Relaxed point defects in CaAl2O4 (Pnma)

Each is one defect in a periodic cell, named by the atoms that it adds and removes. Nearby atoms may have rearranged, and its site needn't be the most stable one. Unless it was free, the lattice is the bulk crystal's, which may come from another functional.

One O vacancy (Al32Ca16O63, charge +2), loosely relaxed in r2SCAN:
111
Lattice="-8.907 -5.734 0 8.907 -5.734 0 0 -5.734 10.3133" pbc="T T T"
O 1.009 -9.317 0.191
O -7.899 -6.453 0.191
O 1.01 -6.456 0.167
O 1.009 -3.58 0.167
O 3.777 -9.313 0.742
O -5.13 -6.458 0.742
O 3.766 -6.45 0.749
O 3.767 -3.587 0.749
Al -0.741 -9.312 1.029
Al 8.165 -6.459 1.029
Al -3.905 -7.889 1.148
Al 5.002 -7.882 1.148
Al -0.725 -6.453 1.06
Al -3.889 -5.018 1.15
Al -0.726 -3.585 1.059
Al 5.008 -5.018 1.153
Ca 2.204 -10.752 1.517
O -2.635 -9.316 1.579
Ca -6.749 -7.89 1.598
Ca 2.157 -7.882 1.599
O -2.633 -6.453 1.578
O 6.272 -6.455 1.58
Ca 2.162 -5.018 1.599
O -2.633 -3.585 1.578
O -0.263 -10.753 2.179
O -0.24 -7.911 2.245
O -0.221 -5.019 2.219
O -0.239 -2.126 2.244
O -4.679 -7.886 2.939
O 4.228 -7.885 2.938
O -4.69 -5.019 2.939
O 4.239 -5.019 2.94
O 1.815 -12.17 3.546
O 1.814 -9.336 3.547
Ca -2.297 -7.88 3.537
Ca 6.61 -7.89 3.536
Ca -2.297 -10.753 3.557
O 1.814 -6.454 3.58
Ca -2.302 -5.018 3.554
O 1.815 -3.582 3.58
Al 0.566 -10.753 3.769
Al -8.318 -7.896 4.028
Al 0.589 -7.875 4.028
Al 0.554 -5.018 3.997
Al -5.173 -9.321 4.087
Al 3.72 -9.32 4.083
Al -5.187 -6.452 4.083
Al 3.734 -6.451 4.087
O -0.687 -6.471 4.422
O -0.687 -3.566 4.422
O -0.525 -9.451 4.549
O -0.525 -12.053 4.551
O -3.401 -9.311 4.968
O 5.434 -9.338 4.964
O 5.506 -6.459 4.968
O -3.473 -6.433 4.964
O -5.45 -10.753 5.347
O 3.428 -7.875 5.35
O 3.312 -10.752 5.366
O -5.479 -7.896 5.35
O 0.682 -13.629 5.916
O 0.682 -7.876 5.916
O 0.687 -5.019 5.884
Al -3.737 -10.752 6.214
Al 5.167 -10.752 6.225
Al -3.755 -7.876 6.217
Al 5.151 -7.894 6.216
Al 8.358 -9.359 6.303
Al -0.549 -6.412 6.303
Al -0.683 -12.342 6.358
Al -0.682 -9.163 6.357
O -1.852 -13.665 6.744
O -1.719 -10.752 6.72
O -1.852 -7.84 6.745
O -1.815 -5.019 6.728
Ca 2.344 -12.243 6.814
Ca -6.605 -9.341 6.766
Ca 2.345 -9.26 6.815
Ca 2.302 -6.433 6.766
O -4.211 -12.181 7.377
O 4.662 -12.181 7.38
O -4.212 -9.322 7.377
O 4.663 -9.323 7.38
O 0.253 -12.136 7.993
O 0.252 -9.367 7.993
O 0.225 -15.051 8.08
O 0.225 -6.453 8.08
O 2.637 -13.622 8.731
O -6.268 -10.752 8.742
O 2.633 -10.752 8.726
Ca 6.734 -9.325 8.702
O 2.637 -7.882 8.732
Ca -2.173 -6.446 8.702
Ca -2.188 -12.183 8.75
Ca -2.188 -9.322 8.75
Al -5.01 -12.188 9.172
Al 3.905 -12.181 9.191
Al -8.194 -10.752 9.248
Al 0.729 -10.752 9.246
Al -5.01 -9.317 9.172
Al 3.905 -9.323 9.19
Al 0.735 -7.872 9.25
Al 0.735 -13.633 9.25
O -3.774 -13.625 9.574
O -3.775 -10.753 9.576
O 5.132 -10.752 9.579
O -3.775 -7.88 9.573
O -1.012 -13.611 10.096
O -1.01 -10.753 10.101
O 7.881 -10.752 10.094
O -1.012 -7.895 10.096

One Al vacancy (Al31Ca16O64, charge -3), loosely relaxed in r2SCAN:
111
Lattice="-8.907 -5.734 0 8.907 -5.734 0 0 -5.734 10.3133" pbc="T T T"
O 1.002 -9.319 0.195
O -7.905 -6.45 0.195
O 1.005 -6.446 0.2
O 1.005 -3.588 0.199
O 3.761 -6.445 0.73
O 3.761 -3.589 0.731
O 3.745 -9.315 0.753
O -5.161 -6.454 0.753
Al -0.764 -9.324 1.02
Al 8.143 -6.445 1.02
Al -3.906 -7.886 1.142
Al 5.001 -7.883 1.142
Al -0.736 -6.453 1.054
Al -0.735 -3.581 1.054
Al -3.988 -5.017 1.165
Al 5.024 -5.017 1.174
O -2.657 -9.305 1.529
O 6.249 -6.464 1.529
Ca -6.746 -7.887 1.599
Ca 2.161 -7.881 1.598
O -2.653 -6.445 1.562
Ca 2.156 -5.017 1.621
O -2.653 -3.59 1.562
Ca 1.892 -10.752 1.987
O -0.38 -10.751 2.065
O -0.247 -7.883 2.197
O -0.245 -5.017 2.205
O -0.247 -2.151 2.197
O -4.622 -7.916 2.927
O 4.285 -7.852 2.926
O -4.68 -5.017 2.947
O 4.235 -5.018 2.925
O 1.96 -9.09 3.531
Ca -2.293 -7.879 3.534
Ca 6.615 -7.887 3.534
O -6.947 -6.679 3.531
Ca -2.285 -5.017 3.538
Ca -1.978 -10.753 3.649
O 1.831 -6.406 3.572
O 1.831 -3.628 3.572
Al 0.568 -7.969 4.015
Al -8.339 -7.8 4.015
Al 0.568 -5.017 4.019
Al -5.154 -9.332 4.085
Al 3.718 -9.284 4.082
Al -5.189 -6.484 4.082
Al 3.753 -6.437 4.085
O -0.67 -6.422 4.415
O -0.67 -3.613 4.415
O -0.763 -12.371 4.487
O -0.763 -9.133 4.486
O -3.428 -9.328 4.96
O 5.477 -9.317 4.957
O -3.43 -6.451 4.957
O 5.479 -6.442 4.961
O 3.448 -10.751 5.346
O -5.457 -10.751 5.36
O -5.436 -7.905 5.37
O 3.472 -7.863 5.37
O 0.722 -13.645 5.925
O 0.722 -7.858 5.925
O 0.705 -5.017 5.915
O 0.657 -10.751 6.087
Al -3.714 -10.752 6.194
Al 5.17 -10.751 6.195
Al -3.713 -7.894 6.208
Al 5.194 -7.875 6.209
Al -0.513 -12.154 6.262
Al -0.513 -9.349 6.262
Al 8.376 -9.308 6.288
Al -0.531 -6.461 6.287
Ca 2.272 -12.17 6.722
O -1.845 -10.751 6.743
Ca 2.272 -9.332 6.723
O -1.809 -5.018 6.729
O -1.818 -13.639 6.768
Ca -6.595 -9.319 6.767
O -1.818 -7.864 6.767
Ca 2.312 -6.451 6.767
O -4.221 -12.182 7.388
O 4.679 -12.182 7.374
O -4.221 -9.32 7.387
O 4.68 -9.321 7.375
O 0.244 -15.054 8.088
O 0.212 -12.215 8.127
O 0.212 -9.288 8.127
O 0.244 -6.449 8.088
O 2.641 -13.617 8.74
Ca -2.159 -12.182 8.682
O -6.264 -10.751 8.726
O 2.633 -10.751 8.73
Ca -2.16 -9.32 8.682
Ca 6.741 -9.315 8.674
O 2.641 -7.885 8.741
Ca -2.167 -6.454 8.674
Al -5.015 -12.179 9.189
Al 3.896 -12.182 9.164
Al 0.711 -10.751 9.242
Al -5.016 -9.324 9.188
Al 3.896 -9.321 9.165
Al 0.715 -13.627 9.257
Al -8.172 -10.752 9.273
Al 0.715 -7.876 9.256
O -3.778 -13.614 9.567
O -3.784 -10.751 9.585
O 5.127 -10.751 9.565
O -3.779 -7.889 9.566
O 7.867 -10.752 10.005
O -1.036 -13.617 10.097
O -1.029 -10.751 10.103
O -1.036 -7.886 10.097

One Al vacancy (Al31Ca16O64, charge -2, atomic moments summing to 0.9 μB), loosely relaxed in r2SCAN:
111
Lattice="-8.907 -5.734 0 8.907 -5.734 0 0 -5.734 10.3133" pbc="T T T"
O 1.006 -9.317 0.191
O -7.901 -6.452 0.191
O 1.01 -6.448 0.186
O 1.01 -3.587 0.186
O 3.759 -6.444 0.73
O 3.759 -3.591 0.73
O 3.745 -9.313 0.755
O -5.162 -6.455 0.756
Al -0.758 -9.326 1.018
Al 8.149 -6.443 1.018
Al -3.906 -7.887 1.142
Al 5.001 -7.882 1.142
Al -0.733 -6.453 1.054
Al -0.733 -3.581 1.054
Al -3.99 -5.017 1.168
Al 5.024 -5.017 1.166
O -2.652 -9.304 1.527
O 6.254 -6.465 1.527
Ca -6.746 -7.882 1.6
Ca 2.161 -7.886 1.599
O -2.65 -6.446 1.562
Ca 2.159 -5.017 1.623
O -2.649 -3.589 1.562
Ca 1.894 -10.751 1.98
O -0.378 -10.751 2.073
O -0.246 -7.886 2.198
O -0.239 -5.017 2.205
O -0.246 -2.148 2.198
O -4.619 -7.918 2.928
O 4.288 -7.851 2.928
O 4.244 -5.018 2.925
O -4.681 -5.017 2.951
O 1.959 -9.096 3.546
Ca -2.288 -7.885 3.529
Ca 6.619 -7.883 3.529
O -6.948 -6.673 3.545
Ca -2.286 -5.017 3.537
Ca -2.018 -10.753 3.616
O 1.832 -6.409 3.575
O 1.832 -3.626 3.576
Al 0.583 -7.956 4.012
Al -8.324 -7.813 4.012
Al 0.571 -5.017 4.013
Al -5.149 -9.333 4.084
Al 3.723 -9.283 4.077
Al -5.185 -6.486 4.077
Al 3.758 -6.436 4.084
O -0.669 -6.434 4.417
O -0.669 -3.601 4.417
O -0.732 -12.333 4.502
O -0.731 -9.171 4.501
O -3.414 -9.325 4.964
O 5.474 -9.319 4.957
O -3.433 -6.45 4.957
O 5.493 -6.444 4.964
O -5.449 -10.751 5.357
O 3.425 -10.751 5.353
O -5.436 -7.91 5.369
O 3.471 -7.859 5.37
O 0.716 -13.636 5.93
O 0.716 -7.867 5.93
O 0.706 -5.017 5.909
O 0.579 -10.751 6.076
Al -3.714 -10.751 6.2
Al 5.17 -10.751 6.196
Al -3.72 -7.894 6.208
Al 5.187 -7.875 6.209
Al -0.591 -12.223 6.29
Al -0.591 -9.279 6.29
Al 8.378 -9.321 6.29
Al -0.528 -6.447 6.29
Ca 2.31 -12.204 6.727
Ca 2.31 -9.3 6.727
O -1.808 -5.018 6.727
O -1.823 -13.644 6.774
O -1.844 -10.751 6.756
Ca -6.592 -9.328 6.764
O -1.823 -7.86 6.773
Ca 2.315 -6.442 6.764
O -4.221 -12.182 7.389
O 4.679 -12.183 7.373
O -4.221 -9.32 7.388
O 4.679 -9.319 7.373
O 0.246 -15.048 8.083
O 0.228 -12.175 8.086
O 0.228 -9.327 8.086
O 0.246 -6.455 8.083
O 2.636 -13.614 8.732
Ca -2.178 -12.18 8.707
O -6.267 -10.751 8.723
O 2.63 -10.751 8.711
Ca -2.178 -9.322 8.707
Ca 6.742 -9.32 8.682
O 2.636 -7.888 8.732
Ca -2.166 -6.449 8.682
Al -5.023 -12.179 9.191
Al 3.898 -12.181 9.166
Al -5.024 -9.324 9.19
Al 3.898 -9.322 9.166
Al 0.723 -13.629 9.252
Al -8.17 -10.751 9.273
Al 0.721 -10.751 9.26
Al 0.723 -7.874 9.252
O -3.783 -13.615 9.567
O -3.791 -10.751 9.588
O 5.125 -10.751 9.562
O -3.784 -7.888 9.567
O 7.871 -10.751 10.006
O -1.026 -13.608 10.085
O -1.024 -10.751 10.101
O -1.026 -7.894 10.085

One interstitial Ca atom (Al32Ca17O64, charge +2), loosely relaxed in r2SCAN:
113
Lattice="-8.907 -5.734 0 8.907 -5.734 0 0 -5.734 10.3133" pbc="T T T"
Ca -2.535 -9.32 0.108
O 1.198 -9.309 0.148
O -7.88 -6.439 0.183
O 1.023 -6.448 0.184
O 0.992 -3.575 0.184
O 3.806 -9.311 0.742
O 3.733 -6.456 0.737
O -5.17 -6.434 0.738
O 3.774 -3.579 0.753
Al -0.745 -3.575 1.048
Al -0.252 -9.305 1.137
Al 5.031 -7.897 1.132
Al -0.704 -6.437 1.059
Al 8.204 -6.446 1.056
Al -3.874 -4.989 1.134
Al -4.103 -7.757 1.37
Al 4.792 -5.132 1.366
Ca 2.238 -10.769 1.64
Ca -6.834 -7.884 1.606
Ca 2.239 -7.852 1.642
O -2.667 -6.485 1.592
O 6.238 -6.393 1.587
Ca 2.069 -5.003 1.608
O -2.623 -3.574 1.573
O -2.929 -9.3 2.037
O -0.154 -10.738 2.216
O -0.149 -7.876 2.221
O -0.239 -5.02 2.207
O -0.24 -2.128 2.206
O 4.234 -7.871 2.928
O -4.674 -5.014 2.928
O -4.837 -7.838 2.999
O 4.072 -5.047 2.999
O 1.801 -12.163 3.583
Ca -2.287 -10.743 3.634
O 1.829 -9.309 3.569
Ca -2.284 -7.872 3.641
Ca 6.606 -7.867 3.555
O 1.803 -6.454 3.585
Ca -2.3 -5.014 3.555
O 1.787 -3.575 3.571
Al 0.579 -10.741 4.03
Al -8.352 -7.86 3.991
Al 0.581 -7.876 4.031
Al 0.555 -5.023 3.993
Al -5.237 -9.308 4.141
Al 3.73 -9.31 4.079
Al 3.681 -6.452 4.13
Al -5.227 -6.432 4.128
O -0.671 -12.168 4.394
O -0.661 -9.309 4.41
O -0.669 -6.447 4.396
O -0.674 -3.574 4.358
O 5.449 -9.309 4.941
O -3.476 -9.309 4.975
O -3.473 -6.445 4.951
O 5.435 -6.438 4.951
O 3.409 -10.737 5.345
O 3.41 -7.881 5.345
O -5.491 -10.746 5.397
O -5.492 -7.873 5.397
O 0.712 -13.603 5.866
O 0.685 -10.742 5.904
O 0.686 -7.876 5.904
O 0.713 -5.013 5.867
Al 5.126 -10.767 6.16
Al -3.747 -10.739 6.227
Al 8.487 -9.308 6.158
Al -3.749 -7.88 6.227
Al 5.127 -7.853 6.159
Al -0.542 -12.16 6.269
Al -0.557 -9.309 6.298
Al -0.54 -6.456 6.271
O -1.787 -13.582 6.608
O -1.788 -5.038 6.61
O -1.817 -10.746 6.717
O -1.817 -7.873 6.715
Ca 2.289 -12.171 6.77
Ca -6.578 -9.309 6.786
Ca 2.276 -9.309 6.75
Ca 2.291 -6.448 6.771
O 4.677 -9.31 7.345
O -4.217 -12.19 7.375
O 4.688 -12.165 7.374
O -4.216 -9.31 7.402
O 0.258 -15.042 8.053
O 0.219 -12.188 8.078
O 0.213 -9.309 8.086
Ca 6.82 -9.308 8.135
O 0.222 -6.432 8.077
O 2.661 -13.599 8.718
Ca -2.152 -12.167 8.688
O -6.245 -10.755 8.719
O 2.628 -10.738 8.729
Ca -2.157 -9.311 8.688
O 2.632 -7.882 8.73
Ca -2.153 -6.456 8.685
Al 3.832 -9.312 9.149
Al 0.793 -13.59 9.212
Al -5.001 -12.172 9.154
Al 3.903 -12.186 9.152
Al -8.114 -10.764 9.212
Al 0.712 -10.743 9.238
Al -4.983 -9.312 9.172
Al 0.713 -7.877 9.238
O -3.792 -13.59 9.557
O -3.758 -10.757 9.574
O 5.109 -10.77 9.553
O -3.759 -7.865 9.573
O -0.925 -16.428 10.126
O -0.929 -13.667 10.136
O -1.028 -10.764 10.112
O -1.028 -7.856 10.111

One interstitial Ca atom (Al32Ca17O64, charge +1, atomic moments summing to 0.6 μB), loosely relaxed in r2SCAN:
113
Lattice="-8.907 -5.734 0 8.907 -5.734 0 0 -5.734 10.3133" pbc="T T T"
Ca -2.309 -9.31 0.22
O 1.124 -9.31 0.202
O -7.859 -6.468 0.166
O 1.048 -6.418 0.166
O 0.981 -3.575 0.173
O 3.805 -9.31 0.741
O -5.168 -6.438 0.73
O 3.739 -6.446 0.73
O 3.626 -3.575 0.73
Al 8.206 -6.462 1.013
Al -0.701 -6.424 1.013
Al -0.75 -3.576 1.035
Al 5.039 -7.879 1.13
Al -3.868 -5.006 1.13
Al -4.151 -7.822 1.324
Al 4.755 -5.062 1.325
Al -0.175 -9.31 1.415
Ca 2.26 -10.787 1.623
Ca -6.867 -7.884 1.621
Ca 2.26 -7.832 1.623
O -2.665 -6.499 1.59
O 6.242 -6.387 1.59
Ca 2.039 -5.001 1.621
O -2.63 -3.576 1.57
O -3.19 -9.31 2.031
O -0.252 -5.009 2.205
O -0.252 -2.142 2.205
O -0.039 -10.865 2.251
O -0.039 -7.755 2.251
O 4.236 -7.871 2.928
O -4.671 -5.015 2.928
O -4.885 -7.818 2.989
O 4.021 -5.068 2.989
Ca 6.609 -7.866 3.544
Ca -2.298 -5.019 3.544
O 1.811 -12.18 3.631
Ca -2.293 -10.738 3.575
O 1.837 -9.31 3.552
Ca -2.294 -7.881 3.575
O 1.811 -6.44 3.631
O 1.77 -3.576 3.59
Al 0.6 -10.77 4.041
Al -8.362 -7.868 4.008
Al 0.6 -7.849 4.041
Al 0.544 -5.017 4.008
Al -5.241 -9.31 4.124
Al 3.737 -9.309 4.074
Al -5.228 -6.435 4.131
Al 3.679 -6.449 4.132
O -0.681 -12.177 4.411
O -0.651 -9.31 4.365
O -0.681 -6.442 4.411
O -0.688 -3.576 4.378
O 5.457 -9.309 4.935
O -3.466 -6.452 4.944
O 5.441 -6.433 4.944
O -3.47 -9.309 4.951
O 3.421 -10.735 5.347
O 3.421 -7.883 5.347
O -5.483 -10.739 5.407
O -5.483 -7.879 5.407
O 0.705 -13.611 5.878
O 0.692 -10.732 5.892
O 0.692 -7.887 5.892
O 0.705 -5.008 5.878
Al 5.143 -10.762 6.162
Al -3.741 -10.736 6.212
Al 8.461 -9.309 6.193
Al -3.74 -7.883 6.212
Al 5.143 -7.856 6.162
Al -0.539 -12.162 6.278
Al -0.549 -9.31 6.279
Al -0.539 -6.457 6.277
O -1.794 -13.588 6.632
O -1.795 -5.032 6.632
O -1.812 -10.738 6.702
O -1.812 -7.881 6.702
Ca 2.293 -12.173 6.773
Ca -6.586 -9.31 6.796
Ca 2.293 -9.31 6.764
Ca 2.294 -6.446 6.773
O 4.688 -9.309 7.342
O -4.21 -12.194 7.378
O 4.696 -12.159 7.378
O -4.206 -9.309 7.396
O 0.25 -12.156 8.045
O 0.251 -6.464 8.045
O 0.254 -15.044 8.063
O 0.224 -9.31 8.07
Ca 6.783 -9.31 8.212
O 2.654 -13.604 8.731
Ca -2.162 -12.152 8.672
O -6.253 -10.749 8.731
O 2.649 -10.736 8.711
Ca -2.154 -9.31 8.678
O 2.65 -7.882 8.711
Ca -2.163 -6.467 8.672
Al 0.752 -13.579 9.221
Al -5.001 -12.185 9.159
Al 3.905 -12.168 9.159
Al -8.156 -10.774 9.221
Al 0.724 -10.736 9.227
Al -4.99 -9.31 9.173
Al 3.865 -9.31 9.176
Al 0.725 -7.883 9.227
O -3.781 -13.633 9.609
O -3.763 -10.757 9.571
O 5.125 -10.72 9.608
O -3.764 -7.862 9.571
O -0.941 -13.493 9.997
O 7.966 -10.861 9.996
O -1.032 -10.739 10.097
O -1.031 -7.881 10.097

One interstitial Al atom (Al33Ca16O64, charge +3), loosely relaxed in r2SCAN:
113
Lattice="-8.907 -5.734 0 8.907 -5.734 0 0 -5.734 10.3133" pbc="T T T"
Al -2.461 -6.45 0.062
O 0.959 -9.26 0.178
O -7.926 -6.451 0.183
O 1.137 -6.451 0.153
O 0.959 -3.641 0.178
O 3.755 -9.333 0.694
O 3.802 -6.45 0.729
O 3.756 -3.568 0.695
O -5.19 -6.451 0.778
Al -0.743 -9.325 1.089
Al 5.042 -7.863 1.138
Al 8.161 -6.451 1.057
Al 5.042 -5.038 1.138
Al -0.743 -3.577 1.089
Al -0.314 -6.451 1.173
Al -4.07 -7.976 1.301
Al -4.071 -4.924 1.3
Ca 2.077 -10.752 1.598
O -2.661 -9.293 1.6
Ca -6.83 -7.884 1.599
Ca 2.232 -7.91 1.632
O 6.284 -6.451 1.572
Ca 2.232 -4.991 1.632
O -2.662 -3.609 1.6
O -2.796 -6.452 1.737
O -0.236 -10.741 2.208
O -0.167 -7.889 2.227
O -0.167 -5.013 2.227
O -0.236 -2.161 2.208
O 4.233 -7.895 2.917
O 4.233 -5.007 2.917
O -4.749 -7.901 2.973
O -4.749 -5.002 2.972
O 1.812 -12.185 3.562
Ca -2.293 -10.75 3.568
O 1.822 -9.312 3.576
Ca -2.282 -7.889 3.608
Ca 6.614 -7.887 3.568
O 1.831 -6.451 3.559
Ca -2.282 -5.013 3.606
O 1.822 -3.589 3.576
Al 0.569 -10.736 3.985
Al -8.337 -7.9 3.984
Al 0.586 -7.886 4.03
Al 0.586 -5.016 4.03
Al -5.201 -9.318 4.112
Al 3.706 -9.319 4.112
Al -5.212 -6.451 4.125
Al 3.729 -6.451 4.077
O -0.656 -12.185 4.355
O -0.664 -9.308 4.393
O -0.66 -6.451 4.407
O -0.663 -3.595 4.394
O 5.449 -6.452 4.945
O -3.457 -9.313 4.96
O 5.449 -9.325 4.96
O -3.448 -6.451 4.959
O -5.489 -10.752 5.344
O 3.417 -7.885 5.344
O 3.438 -10.747 5.387
O -5.469 -7.889 5.386
O 0.718 -13.622 5.865
O 0.717 -10.748 5.865
O 0.692 -7.884 5.908
O 0.692 -5.018 5.908
Al -0.418 -12.185 6.152
Al 5.181 -10.755 6.223
Al -3.778 -10.733 6.157
Al -3.726 -7.881 6.223
Al 5.129 -7.904 6.156
Al -0.544 -9.301 6.266
Al 8.363 -9.334 6.266
Al -0.548 -6.451 6.297
O -1.784 -13.652 6.596
O -1.784 -10.719 6.597
O -1.812 -7.888 6.725
O -1.812 -5.015 6.726
Ca 2.34 -12.185 6.765
Ca -6.616 -9.323 6.753
Ca 2.29 -9.315 6.753
Ca 2.295 -6.451 6.771
O -4.225 -12.185 7.369
O 4.697 -12.185 7.396
O -4.203 -9.358 7.415
O 4.703 -9.278 7.415
O 0.21 -15.023 8.091
Ca -2.088 -12.186 8.109
O 0.25 -12.185 8.062
O 0.21 -9.347 8.091
O 0.234 -6.451 8.093
O 2.651 -13.613 8.716
O 2.651 -10.756 8.716
Ca -2.149 -9.321 8.691
Ca 6.759 -9.316 8.691
Ca -2.15 -6.451 8.686
O -6.219 -10.738 8.774
O 2.689 -7.896 8.774
Al 3.871 -9.372 9.143
Al -5.036 -9.262 9.142
Al 0.788 -13.614 9.206
Al -5.034 -12.184 9.197
Al 3.931 -12.183 9.165
Al 0.788 -10.755 9.207
Al -8.213 -10.743 9.249
Al 0.694 -7.892 9.249
O 5.15 -10.727 9.569
O -3.758 -7.908 9.568
O -3.603 -13.453 9.689
O -3.602 -10.917 9.688
O 7.867 -10.721 10.114
O -1.04 -7.915 10.114
O -1.109 -13.44 10.186
O -1.109 -10.93 10.186

One interstitial Al atom (Al33Ca16O64, charge +2, atomic moments summing to 0.7 μB), loosely relaxed in r2SCAN:
113
Lattice="-8.907 -5.734 0 8.907 -5.734 0 0 -5.734 10.3133" pbc="T T T"
Al -2.48 -6.451 0.033
O 0.964 -9.262 0.179
O -7.931 -6.451 0.183
O 1.135 -6.451 0.17
O 0.965 -3.64 0.18
O 3.747 -9.324 0.713
O 3.802 -6.451 0.735
O 3.747 -3.578 0.713
O -5.209 -6.451 0.779
Al -0.752 -9.318 1.077
Al 5.04 -7.865 1.142
Al 8.157 -6.451 1.053
Al 5.04 -5.037 1.142
Al -0.753 -3.584 1.077
Al -0.334 -6.451 1.17
Al -4.073 -7.974 1.295
Al -4.073 -4.928 1.295
Ca 2.073 -10.751 1.595
O -2.667 -9.297 1.615
Ca -6.834 -7.886 1.595
Ca 2.23 -7.906 1.638
O 6.283 -6.451 1.574
Ca 2.23 -4.996 1.638
O -2.667 -3.606 1.615
O -2.807 -6.451 1.722
O -0.236 -10.737 2.203
O -0.161 -7.885 2.234
O -0.161 -5.017 2.234
O -0.237 -2.165 2.203
O 4.231 -7.891 2.924
O 4.231 -5.011 2.924
O -4.753 -7.901 2.971
O -4.753 -5.002 2.971
O 1.811 -12.185 3.556
Ca -2.294 -10.746 3.573
O 1.824 -9.314 3.577
Ca -2.284 -7.887 3.599
Ca 6.613 -7.89 3.573
O 1.834 -6.451 3.569
Ca -2.284 -5.015 3.599
O 1.823 -3.588 3.577
Al 0.564 -10.74 3.989
Al -8.343 -7.896 3.988
Al 0.586 -7.884 4.032
Al 0.586 -5.018 4.031
Al -5.199 -9.321 4.118
Al 3.708 -9.315 4.118
Al -5.216 -6.451 4.124
Al 3.733 -6.451 4.088
O -0.662 -12.185 4.339
O -0.66 -9.3 4.38
O -0.661 -6.451 4.406
O -0.66 -3.603 4.38
O 5.449 -6.451 4.943
O -3.463 -9.304 4.953
O 5.444 -9.333 4.953
O -3.454 -6.451 4.952
O -5.48 -10.752 5.353
O 3.433 -10.75 5.385
O -5.473 -7.886 5.385
O 3.427 -7.884 5.353
O 0.709 -13.617 5.862
O 0.709 -10.753 5.862
O 0.695 -7.884 5.907
O 0.695 -5.018 5.907
Al -0.485 -12.185 6.152
Al 5.181 -10.755 6.221
Al -3.747 -10.739 6.176
Al -3.725 -7.881 6.221
Al 5.159 -7.897 6.176
Al -0.548 -9.305 6.252
Al 8.359 -9.331 6.252
Al -0.551 -6.451 6.296
O -1.788 -13.684 6.537
O -1.788 -10.686 6.537
O -1.808 -7.876 6.712
O -1.808 -5.026 6.712
Ca 2.318 -12.185 6.762
Ca -6.613 -9.32 6.76
Ca 2.293 -9.316 6.759
Ca 2.305 -6.451 6.775
O -4.218 -12.185 7.378
O 4.699 -12.185 7.393
O -4.204 -9.35 7.411
O 4.702 -9.286 7.411
O 0.22 -15.022 8.088
O 0.3 -12.185 8.076
O 0.22 -9.348 8.089
O 0.234 -6.451 8.092
Ca -2.004 -12.185 8.161
Ca -2.142 -9.362 8.646
Ca 6.765 -9.274 8.646
O 2.663 -13.619 8.724
O 2.663 -10.75 8.724
Ca -2.152 -6.451 8.693
O -6.224 -10.739 8.771
O 2.683 -7.896 8.77
Al 0.799 -13.614 9.21
Al -5.027 -12.185 9.188
Al 3.934 -12.185 9.166
Al 0.799 -10.756 9.21
Al -8.215 -10.742 9.247
Al 3.893 -9.358 9.154
Al -5.014 -9.278 9.154
Al 0.692 -7.894 9.248
O 5.152 -10.727 9.576
O -3.755 -7.908 9.575
O -3.646 -13.49 9.706
O -3.646 -10.88 9.706
O 7.867 -10.718 10.11
O -1.04 -7.918 10.11
O -1.103 -13.457 10.215
O -1.103 -10.914 10.215

O in place of one Ca atom (Al32Ca15O65, charge -2), loosely relaxed in r2SCAN:
112
Lattice="-8.907 -5.734 0 8.907 -5.734 0 0 -5.734 10.3133" pbc="T T T"
O 0.991 -9.276 0.127
O 1.018 -6.459 0.211
O 1.034 -3.571 0.202
O 3.806 -9.288 0.699
O -5.059 -6.492 0.723
O 3.759 -6.461 0.738
O 3.759 -3.582 0.725
Al -0.689 -9.326 1.072
Al -3.888 -7.884 1.12
Al 4.989 -7.888 1.138
Al -0.724 -6.453 1.072
O -7.901 -5.998 1.095
Al 4.982 -5.006 1.147
Al -0.706 -3.562 1.087
Al 8.114 -6.395 1.2
Al -4.062 -5.015 1.172
O -2.668 -9.311 1.552
Ca 2.148 -8.153 1.637
O -2.614 -6.463 1.595
O 6.236 -6.444 1.593
Ca 2.153 -5.033 1.619
O -2.633 -3.558 1.571
Ca -6.709 -7.717 1.684
O -0.221 -7.885 2.233
O -0.222 -5.013 2.233
O -0.29 -2.173 2.289
O -0.447 -10.658 2.359
O 4.214 -7.892 2.943
O 4.208 -5.014 2.941
O -4.682 -7.882 2.952
O -4.649 -5.014 2.965
Ca -2.297 -7.884 3.532
Ca -2.312 -5.013 3.51
Ca -2.321 -10.732 3.598
Ca 6.594 -7.888 3.56
O 1.811 -6.449 3.606
O 1.807 -3.584 3.609
O 1.794 -12.217 3.726
O 1.797 -9.292 3.69
Al 0.592 -10.746 3.953
Al -8.369 -7.877 4.044
Al 0.551 -7.884 4.038
Al 0.549 -5.013 4.02
Al -5.188 -9.307 4.104
Al 3.71 -9.337 4.084
Al 3.713 -6.458 4.096
Al -5.202 -6.431 4.088
O -0.715 -12.194 4.444
O -0.689 -6.444 4.423
O -0.697 -3.594 4.439
O -0.711 -9.274 4.461
O -3.443 -9.307 4.966
O 5.473 -9.316 4.962
O -3.426 -6.451 4.961
O 5.457 -6.45 4.966
O 3.451 -10.752 5.369
O -5.467 -10.744 5.363
O -5.457 -7.881 5.374
O 3.445 -7.883 5.366
O 0.668 -13.622 5.924
O 0.666 -10.747 5.902
O 0.684 -7.872 5.923
O 0.689 -5.012 5.899
Al 5.19 -10.752 6.208
Al -3.733 -10.745 6.227
Al -3.72 -7.872 6.217
Al 5.176 -7.888 6.221
Al -0.558 -12.175 6.303
Al -0.558 -9.317 6.3
Al 8.352 -9.317 6.309
Al -0.547 -6.446 6.305
Ca 2.289 -12.178 6.746
Ca 2.295 -9.327 6.727
O -1.81 -5.015 6.74
O -1.822 -13.615 6.751
O -1.824 -10.745 6.75
Ca -6.609 -9.303 6.754
O -1.813 -7.88 6.755
Ca 2.301 -6.444 6.756
O -4.214 -12.181 7.376
O 4.695 -12.174 7.379
O -4.193 -9.298 7.378
O 4.703 -9.335 7.372
O 0.218 -15.041 8.071
O 0.227 -12.177 8.101
O 0.216 -9.335 8.093
O 0.215 -6.447 8.057
O -6.218 -10.689 8.621
O 2.675 -7.932 8.617
O 2.659 -13.599 8.71
Ca -2.17 -12.174 8.72
O 2.643 -10.755 8.728
Ca -2.15 -9.303 8.739
Ca 6.768 -9.325 8.722
Ca -2.12 -6.436 8.717
Al -5.02 -12.176 9.178
Al 3.912 -12.186 9.168
Al -8.111 -10.695 9.247
Al -4.991 -9.312 9.158
Al 3.911 -9.321 9.151
Al 0.736 -7.939 9.195
Al 0.723 -13.604 9.263
Al 0.734 -10.761 9.279
O -3.755 -13.642 9.535
O 5.149 -10.756 9.573
O -3.767 -10.744 9.562
O -3.731 -7.856 9.558
O -1.035 -13.603 10.118
O -7.442 -12.24 10.101
O 7.946 -10.782 10.134
O -1.003 -10.733 10.125
O -0.92 -7.804 10.16
